Relaxed structures from a DFT study of AlH(N(CH3)2)2 adsorbed on Al/Co-terminated CoAl(110)

They can include metastable forms and reference structures, such as a clean host or a free molecule. Learned potentials proposed many of the starting structures, and made any amorphous part.

A slab (Al33C4Co32H13N2), relaxed in rev-vdW-DF2 with the first 32 atoms held:
84
Lattice="9.8332 0 0 -3.2777 9.2708 0 0 0 25" pbc="T T F"
Al 0 0 6
Co 2.458 0 6
Al 4.917 0 6
Co 7.375 0 6
Co -0.819 2.318 6
Al 1.639 2.318 6
Co 4.097 2.318 6
Al 6.555 2.318 6
Al -1.639 4.635 6
Co 0.819 4.635 6
Al 3.278 4.635 6
Co 5.736 4.635 6
Co -2.458 6.953 6
Al 0 6.953 6
Co 2.458 6.953 6
Al 4.917 6.953 6
Co 0.819 1.159 8.007
Al 3.278 1.159 8.007
Co 5.736 1.159 8.007
Al 8.194 1.159 8.007
Al 0 3.477 8.007
Co 2.458 3.477 8.007
Al 4.917 3.477 8.007
Co 7.375 3.477 8.007
Co -0.819 5.794 8.007
Al 1.639 5.794 8.007
Co 4.097 5.794 8.007
Al 6.555 5.794 8.007
Al -1.639 8.112 8.007
Co 0.819 8.112 8.007
Al 3.278 8.112 8.007
Co 5.736 8.112 8.007
Al 0.002 0.002 10.018
Co 2.452 0.008 9.991
Al 4.914 0.002 10.025
Co -0.81 2.314 9.99
Al 1.643 2.324 10.016
Co 4.093 2.321 9.995
Al 6.556 2.317 9.988
Al -1.636 4.634 10.025
Co 0.823 4.633 9.995
Al 3.275 4.632 10.005
Co 5.746 4.645 10.01
Co 7.352 6.946 10.026
Al -0.001 6.954 9.989
Co 2.464 6.966 10.01
Al 4.915 6.951 10.033
Co 4.098 9.247 10.026
Co 0.835 1.181 11.934
Co 5.743 1.204 11.917
Co 7.373 3.43 11.917
Co 2.462 3.483 11.947
Co -0.78 5.816 11.917
Co 4.107 5.81 11.94
Co 0.776 8.095 11.918
Co 5.737 8.112 12.018
Al 8.19 1.145 12.086
Al 3.295 1.159 12.131
Al -0.007 3.493 12.131
Al 4.913 3.513 12.122
Al 1.673 5.804 12.123
Al -1.651 8.103 12.086
Al 6.647 5.706 12.384
Al 3.164 8.172 12.384
H 5.943 8.395 13.514
Al 4.866 6.884 13.917
N 6.329 5.9 14.612
N 3.459 7.945 14.612
H 5.21 4.106 14.822
H 2.121 6.307 14.827
H 7.897 0.441 14.857
H -2.209 7.569 14.864
H 6.959 3.932 15.131
H 1.394 7.908 15.137
H 6.154 0.641 15.177
H -1.457 5.984 15.184
C 6.089 4.601 15.261
C 7.447 6.573 15.294
C 2.309 7.3 15.265
C 3.734 9.223 15.289
H 5.906 4.732 16.344
H 2.495 7.17 16.348
H 7.236 6.694 16.373
H 3.917 9.066 16.368

A slab (Al33C4Co32H13N2), relaxed in rev-vdW-DF2 with the first 32 atoms held:
84
Lattice="9.8332 0 0 -3.2777 9.2708 0 0 0 25" pbc="T T F"
Al 0 0 6
Co 2.458 0 6
Al 4.917 0 6
Co 7.375 0 6
Co -0.819 2.318 6
Al 1.639 2.318 6
Co 4.097 2.318 6
Al 6.555 2.318 6
Al -1.639 4.635 6
Co 0.819 4.635 6
Al 3.278 4.635 6
Co 5.736 4.635 6
Co -2.458 6.953 6
Al 0 6.953 6
Co 2.458 6.953 6
Al 4.917 6.953 6
Co 0.819 1.159 8.007
Al 3.278 1.159 8.007
Co 5.736 1.159 8.007
Al 8.194 1.159 8.007
Al 0 3.477 8.007
Co 2.458 3.477 8.007
Al 4.917 3.477 8.007
Co 7.375 3.477 8.007
Co -0.819 5.794 8.007
Al 1.639 5.794 8.007
Co 4.097 5.794 8.007
Al 6.555 5.794 8.007
Al -1.639 8.112 8.007
Co 0.819 8.112 8.007
Al 3.278 8.112 8.007
Co 5.736 8.112 8.007
Al 0 0.001 9.988
Co 2.465 0.013 10.01
Al 1.637 2.32 10.024
Co 4.099 2.293 10.026
Al 6.558 2.32 10.018
Co 9.008 2.325 9.99
Al -1.634 4.641 10.016
Co 0.816 4.638 9.995
Al 3.279 4.635 9.988
Co 5.746 4.631 9.99
Al -0.002 6.95 10.005
Co -2.453 6.951 9.995
Co 2.469 6.963 10.01
Al 4.92 6.951 10.024
Al 1.638 9.268 10.033
Co 4.075 9.264 10.026
Co 0.779 1.142 11.918
Co 2.467 3.52 11.917
Co 7.392 3.498 11.934
Co 4.097 5.748 11.917
Co -0.814 5.801 11.947
Co 0.832 8.126 11.94
Co 5.778 8.133 11.916
Co 5.738 1.158 12.017
Al 8.185 1.149 12.085
Al 0.019 3.476 12.131
Al 4.913 3.462 12.085
Al 1.638 5.829 12.123
Al 6.55 5.81 12.132
Al -1.602 8.121 12.123
Al 3.168 1.216 12.382
Al 3.373 8.024 12.386
H 5.936 1.446 13.513
Al 1.593 9.199 13.919
N 3.463 0.987 14.615
N 3.064 8.226 14.611
H 1.964 6.42 14.828
H -1.149 8.619 14.827
H 7.62 0.638 14.859
H 4.623 2.753 14.863
H 1.398 0.947 15.138
H 3.716 6.265 15.134
H 2.879 2.955 15.175
H 5.115 8.331 15.166
C 2.313 0.34 15.266
C 3.736 2.266 15.292
C 2.839 6.926 15.264
C 4.18 8.909 15.287
H 2.499 0.209 16.349
H 2.657 7.059 16.347
H 3.914 2.11 16.372
H 3.976 9.023 16.367

A slab (Al33C4Co32H13N2), relaxed in rev-vdW-DF2 with the first 32 atoms held:
84
Lattice="9.8332 0 0 -3.2777 9.2708 0 0 0 25" pbc="T T F"
Al 0 0 6
Co 2.458 0 6
Al 4.917 0 6
Co 7.375 0 6
Co -0.819 2.318 6
Al 1.639 2.318 6
Co 4.097 2.318 6
Al 6.555 2.318 6
Al -1.639 4.635 6
Co 0.819 4.635 6
Al 3.278 4.635 6
Co 5.736 4.635 6
Co -2.458 6.953 6
Al 0 6.953 6
Co 2.458 6.953 6
Al 4.917 6.953 6
Co 0.819 1.159 8.007
Al 3.278 1.159 8.007
Co 5.736 1.159 8.007
Al 8.194 1.159 8.007
Al 0 3.477 8.007
Co 2.458 3.477 8.007
Al 4.917 3.477 8.007
Co 7.375 3.477 8.007
Co -0.819 5.794 8.007
Al 1.639 5.794 8.007
Co 4.097 5.794 8.007
Al 6.555 5.794 8.007
Al -1.639 8.112 8.007
Co 0.819 8.112 8.007
Al 3.278 8.112 8.007
Co 5.736 8.112 8.007
Al 0.003 -0.001 10.025
Co 7.385 0.01 10.01
Al 1.638 2.319 9.988
Co 4.103 2.331 10.01
Al 6.553 2.315 10.033
Co 8.99 2.311 10.026
Al -1.637 4.638 10.018
Co 0.813 4.644 9.99
Al 3.275 4.638 10.024
Co 5.737 4.612 10.026
Co -2.449 6.95 9.99
Al 0.004 6.96 10.016
Co 2.454 6.957 9.995
Al 4.917 6.953 9.988
Co -0.815 9.269 9.995
Al 1.636 9.268 10.005
Co 0.859 1.182 11.917
Co 5.747 1.175 11.941
Co 2.415 3.46 11.917
Co -0.804 5.817 11.933
Co 4.104 5.841 11.916
Co 0.824 8.119 11.947
Co 5.734 8.067 11.918
Co 7.375 3.478 12.016
Al 3.313 1.169 12.123
Al -0.012 3.468 12.085
Al 1.656 5.794 12.131
Al 6.55 5.782 12.084
Al -1.646 8.129 12.131
Al 3.275 8.15 12.124
Al 8.288 1.074 12.386
Al 4.803 3.538 12.383
H 7.577 3.769 13.51
Al 6.505 2.252 13.918
N 7.976 1.281 14.614
N 5.098 3.316 14.61
H 3.761 1.678 14.828
H 3.601 8.745 14.831
H -0.58 2.966 14.857
H 6.26 5.082 14.854
H 3.033 3.279 15.134
H 5.351 8.596 15.148
H 0.191 1.39 15.178
H 4.515 5.286 15.164
C 9.088 1.968 15.29
C 3.948 2.672 15.264
C 5.372 4.596 15.283
C 4.472 9.255 15.271
H 4.133 2.545 16.347
H 7.562 0.119 16.352
H 8.88 2.089 16.37
H 5.549 4.443 16.364

A slab (Al33C4Co32H13N2), relaxed in rev-vdW-DF2 with the first 32 atoms held:
84
Lattice="9.8332 0 0 -3.2777 9.2708 0 0 0 25" pbc="T T F"
Al 0 0 6
Co 2.458 0 6
Al 4.917 0 6
Co 7.375 0 6
Co -0.819 2.318 6
Al 1.639 2.318 6
Co 4.097 2.318 6
Al 6.555 2.318 6
Al -1.639 4.635 6
Co 0.819 4.635 6
Al 3.278 4.635 6
Co 5.736 4.635 6
Co -2.458 6.953 6
Al 0 6.953 6
Co 2.458 6.953 6
Al 4.917 6.953 6
Co 0.819 1.159 8.007
Al 3.278 1.159 8.007
Co 5.736 1.159 8.007
Al 8.194 1.159 8.007
Al 0 3.477 8.007
Co 2.458 3.477 8.007
Al 4.917 3.477 8.007
Co 7.375 3.477 8.007
Co -0.819 5.794 8.007
Al 1.639 5.794 8.007
Co 4.097 5.794 8.007
Al 6.555 5.794 8.007
Al -1.639 8.112 8.007
Co 0.819 8.112 8.007
Al 3.278 8.112 8.007
Co 5.736 8.112 8.007
Al 4.919 0.005 10.005
Al 9.829 0.004 10.009
Al 1.632 2.32 10.006
Co 4.096 2.315 9.995
Al 6.55 2.31 10.017
Co 9.001 2.321 9.987
Al 3.283 4.634 10.009
Co 5.743 4.626 9.988
Co 0.801 4.654 10.012
Co -2.433 6.941 10.014
Al 4.922 6.947 10.007
Co 2.45 6.967 9.999
Co -0.805 9.265 9.999
Co 4.094 9.268 9.996
Al -1.636 4.64 10.062
Al -0.004 6.946 10.069
Co 0.796 1.174 11.929
Co 2.444 3.486 11.929
Co 4.114 5.781 11.931
Co 5.746 8.104 11.93
Co 5.711 1.131 11.966
Co 7.34 3.431 11.953
Co 0.836 8.138 12.039
Al 3.227 1.193 12.1
Al -0.01 3.453 12.063
Al 4.893 3.464 12.15
Al 1.695 5.804 12.07
Al 6.534 5.782 12.069
Al 3.331 8.077 12.103
Al -1.658 8.17 12.069
Al 8.185 1.135 12.151
Co -0.818 5.794 12.227
H 1.776 9.154 12.931
Al 0.196 7.38 14.133
N -0.779 5.751 14.361
H 0.952 4.519 14.605
H 7.188 6.749 14.66
H -0.606 3.661 14.772
H 7.115 4.966 14.788
H 4.616 0.701 14.852
C -0.078 4.611 14.982
C 7.731 5.858 15.01
N 0.529 8.207 15.704
C 4.386 0.263 15.833
H -0.035 4.728 16.081
H -1.995 5.929 16.108
H 5.329 0.235 16.415
H 3.694 0.952 16.357
H -0.151 6.629 16.943
C 0.257 7.644 17.015
H 1.179 7.591 17.628
H -0.472 8.262 17.578
